Relaxed structures from a DFT study of a free-standing (001) film of 6 cation layers cut from monoclinic (P21/c) Hf0.5Zr0.5O2; Hf and Zr in alternate planes, with 2 × (O replaced by NH) on each face per 27 Å² cell

They can include metastable forms, forms that only their symmetry keeps from distorting, and reference structures, such as a clean host or a free molecule. Many lattices were held, and may come from another functional. Learned potentials proposed many of the starting structures, and made any amorphous part.

A film (4 H, 6 Hf, 4 N, 20 O and 6 Zr atoms), relaxed in r2SCAN+rVV10:
40
Lattice="5.1087 0 0 0 5.2076 0 0 0 30.9" pbc="T T F"
H 1.653 3.681 7.016
H 0.674 4.927 7.388
O 4.243 1.352 7.789
N 1.307 4.234 7.804
Hf 2.974 0.243 8.815
Zr 0.031 2.685 9.107
O 1.663 1.521 9.49
N 3.669 3.889 9.901
O 4.076 1.275 10.399
O 0.958 3.576 10.857
Hf 2.573 2.419 11.321
Zr 4.804 4.949 11.677
O 1.332 0.97 12.081
O 3.222 3.88 12.672
O 3.67 1.334 12.966
O 0.49 4.23 13.539
Hf 2.131 0.225 13.919
Zr 4.36 2.813 14.34
O 0.904 1.627 14.722
O 2.786 3.928 15.297
O 3.245 1.264 15.585
O 0.045 3.548 16.196
Hf 1.705 2.382 16.551
Zr 3.936 4.977 16.976
O 0.465 0.987 17.373
O 2.36 3.871 17.92
O 2.808 1.327 18.207
O 4.722 4.263 18.843
Hf 1.266 0.253 19.213
Zr 3.485 2.778 19.573
O 0.004 1.621 20.036
O 1.947 3.923 20.488
N 2.387 1.29 20.98
O 4.378 3.664 21.441
Hf 0.917 2.527 21.752
Zr 3.084 4.97 22.115
N 4.842 1.027 23.077
O 1.8 3.816 23.098
H 0.346 0.303 23.469
H 4.525 1.569 23.884

A film (4 H, 6 Hf, 4 N, 20 O and 6 Zr atoms), relaxed in r2SCAN+rVV10:
40
Lattice="5.1087 0 0 0 5.2076 0 0 0 30.8" pbc="T T F"
H 1.645 3.683 6.983
H 0.666 4.931 7.352
O 4.236 1.355 7.751
N 1.298 4.238 7.769
Hf 2.966 0.247 8.776
Zr 0.023 2.687 9.069
O 1.658 1.528 9.448
N 3.659 3.893 9.862
O 4.069 1.278 10.361
O 0.946 3.573 10.825
Hf 2.565 2.421 11.283
Zr 4.794 4.951 11.638
O 1.328 0.966 12.036
O 3.214 3.882 12.631
O 3.664 1.336 12.929
O 0.476 4.242 13.505
Hf 2.121 0.229 13.878
Zr 4.354 2.817 14.298
O 0.906 1.642 14.67
O 2.781 3.935 15.249
O 3.237 1.27 15.555
O 0.034 3.539 16.159
Hf 1.694 2.378 16.519
Zr 3.923 4.979 16.918
O 0.471 0.959 17.3
O 2.37 3.865 17.854
O 2.81 1.322 18.221
O 4.731 4.244 18.785
Hf 1.259 0.204 19.156
Zr 3.511 2.818 19.55
O 0.074 1.599 20.034
N 2.011 3.971 20.492
O 2.479 1.347 21.019
O 4.407 3.611 21.489
Hf 0.969 2.581 21.721
Zr 3.067 4.893 22.082
N 4.924 0.977 23
O 1.879 3.743 23.148
H 0.389 0.227 23.402
H 4.622 1.514 23.817

A film (4 H, 6 Hf, 4 N, 20 O and 6 Zr atoms), relaxed in r2SCAN+rVV10:
40
Lattice="5.1087 0 0 0 5.2076 0 0 0 31.2" pbc="T T F"
H 3.875 1.569 7.006
H 4.984 0.588 7.699
N 4.191 1.208 7.904
O 1.243 4.207 8.418
Hf 2.765 0.101 9.171
Zr 0.13 2.847 9.472
O 1.646 1.543 9.841
N 3.651 3.887 10.275
O 4.075 1.267 10.665
O 0.97 3.602 11.226
Hf 2.616 2.406 11.642
Zr 4.783 5 12.01
O 1.344 0.975 12.404
O 3.222 3.89 13.009
O 3.687 1.349 13.272
O 0.473 4.276 13.889
Hf 2.128 0.239 14.242
Zr 4.361 2.839 14.667
O 0.914 1.663 15.031
O 2.781 3.948 15.627
O 3.248 1.28 15.897
O 0.035 3.553 16.53
Hf 1.705 2.4 16.868
Zr 3.931 4.995 17.296
O 0.471 0.992 17.678
O 2.354 3.887 18.242
O 2.809 1.345 18.519
O 4.712 4.288 19.168
Hf 1.264 0.267 19.525
Zr 3.48 2.794 19.889
O 0.005 1.642 20.34
O 1.94 3.937 20.804
N 2.384 1.302 21.292
O 4.369 3.671 21.761
Hf 0.912 2.538 22.064
Zr 3.075 4.98 22.429
N 4.838 1.034 23.385
O 1.791 3.826 23.411
H 0.342 0.307 23.774
H 4.525 1.575 24.194
